Relaxed surfaces of AlIn3O6 (Ia-3)

Miller indices refer to the conventional cell with roughly a = 9.8 Å. A slab's termination, or an adsorbate's site, needn't be the most stable one. Unless it was free, the lattice is the bulk crystal's, which may come from another functional.

A (111) slab (16 Al, 48 In and 96 O atoms), relaxed in r2SCAN:
160
Lattice="13.9217 0 0 6.9609 12.0566 0 0 0 24.8529" pbc="T T F"
O 13.93 1.745 7.176
O 8.468 11.177 7.176
O 19.368 11.191 7.176
O 3.521 1.829 7.445
O 10.577 2.135 7.445
O 6.784 8.093 7.445
O 6.711 1.932 7.609
O 8.894 4.846 7.609
O 5.278 5.279 7.609
O 11.768 4.897 7.763
O 17.718 7.743 7.763
O 12.279 11.473 7.763
In 8.66 2.757 7.916
In 5.019 3.178 7.916
In 7.204 6.121 7.916
Al 0 0 8.011
In 10.771 0.125 8.044
In 1.683 2.666 8.044
In 8.428 9.266 8.044
In 12.403 2.85 8.222
In 19.174 9.316 8.222
In 10.188 11.947 8.222
Al 6.852 0.208 8.341
Al 10.316 5.83 8.341
Al 3.715 6.019 8.341
In 13.516 5.836 8.434
In 16.032 8.787 8.434
In 12.217 9.49 8.434
O 15.402 6.716 8.516
O 12.037 7.417 8.516
O 14.326 9.98 8.516
O 8.667 0.552 8.557
O 3.106 4.275 8.557
O 9.11 7.23 8.557
O 14.187 3.867 9.076
O 10.177 9.893 9.076
O 17.401 10.353 9.076
O 1.486 0.841 9.172
O 12.45 0.866 9.172
O 6.946 10.349 9.172
O 5.481 3.165 9.998
O 8.44 3.164 9.998
O 6.961 5.727 9.998
O 6.65 0.148 10.168
O 10.468 5.685 10.168
O 3.764 6.223 10.168
O 12.106 3.37 10.531
O 18.872 8.799 10.531
O 10.787 11.944 10.531
O 13.536 5.914 10.583
O 15.954 8.765 10.583
O 12.275 9.434 10.583
In 8.465 1.146 10.799
In 3.721 4.152 10.799
In 15.578 6.699 10.783
In 8.696 6.758 10.799
In 11.934 7.273 10.783
In 14.253 10.142 10.783
Al 6.961 4.019 11.002
Al 13.861 3.985 11.006
Al 17.462 10.011 11.006
Al 10.443 10.117 11.006
In 1.989 0.84 11.196
In 5.193 1.306 11.24
In 12.2 1.303 11.196
In 10.194 3.844 11.24
In 5.495 6.907 11.24
In 6.694 9.914 11.196
O 15.677 4.663 11.447
O 10.121 8.205 11.447
O 15.967 11.245 11.447
O 14.235 2.135 11.475
O 8.653 10.717 11.475
O 18.877 11.26 11.475
O 10.121 1.79 11.915
O 3.451 2.396 11.915
O 7.31 7.87 11.915
O 6.953 2.319 11.991
O 5.492 4.876 11.991
O 8.437 4.862 11.991
O 13.572 4.186 12.938
O 12.445 7.194 12.862
O 15.39 7.181 12.862
O 13.93 9.738 12.862
O 17.432 9.661 12.938
O 10.761 10.266 12.938
O 2.006 0.796 13.378
O 4.916 0.811 13.406
O 12.229 1.339 13.378
O 10.761 3.852 13.406
O 5.205 7.394 13.406
O 6.647 9.921 13.378
In 15.387 5.15 13.613
In 10.688 8.212 13.613
In 15.69 10.751 13.613
In 14.189 2.142 13.657
In 8.683 10.754 13.657
In 18.894 11.217 13.657
Al 10.44 1.94 13.847
Al 3.421 2.045 13.847
Al 7.022 8.071 13.847
Al 13.922 8.038 13.851
In 6.629 1.915 14.07
In 8.949 4.784 14.07
In 12.186 5.298 14.054
In 5.305 5.358 14.07
In 17.162 7.904 14.054
In 12.417 10.91 14.054
O 10.095 0.113 14.322
O 8.607 2.623 14.269
O 2.011 3.257 14.322
O 4.929 3.291 14.269
O 7.347 6.143 14.269
O 8.776 8.686 14.322
O 17.118 5.833 14.684
O 10.414 6.372 14.684
O 14.233 11.908 14.684
O 13.921 6.329 14.855
O 12.442 8.892 14.855
O 15.402 8.892 14.855
O 13.936 1.707 15.68
O 8.432 11.19 15.68
O 19.397 11.216 15.68
O 3.482 1.704 15.777
O 10.705 2.163 15.777
O 6.696 8.19 15.777
O 6.556 2.076 16.337
O 8.845 4.64 16.337
O 11.772 4.827 16.296
O 5.481 5.34 16.337
O 17.777 7.782 16.296
O 12.216 11.504 16.296
In 8.665 2.566 16.419
In 4.851 3.269 16.419
In 7.367 6.221 16.419
Al 17.168 6.038 16.512
Al 10.567 6.227 16.512
Al 14.031 11.849 16.512
In 10.694 0.11 16.631
In 1.709 2.74 16.631
In 8.479 9.206 16.631
Al 0 0 16.842
In 12.455 2.791 16.809
In 19.199 9.391 16.809
In 10.111 11.932 16.809
In 13.679 5.935 16.937
In 15.864 8.878 16.937
In 12.222 9.299 16.937
O 8.604 0.584 17.09
O 3.164 4.314 17.09
O 9.114 7.159 17.09
O 15.604 6.777 17.244
O 11.989 7.211 17.244
O 14.172 10.125 17.244
O 14.098 3.964 17.408
O 10.305 9.922 17.408
O 17.361 10.228 17.408
O 1.515 0.866 17.677
O 12.415 0.879 17.677
O 6.953 10.312 17.677
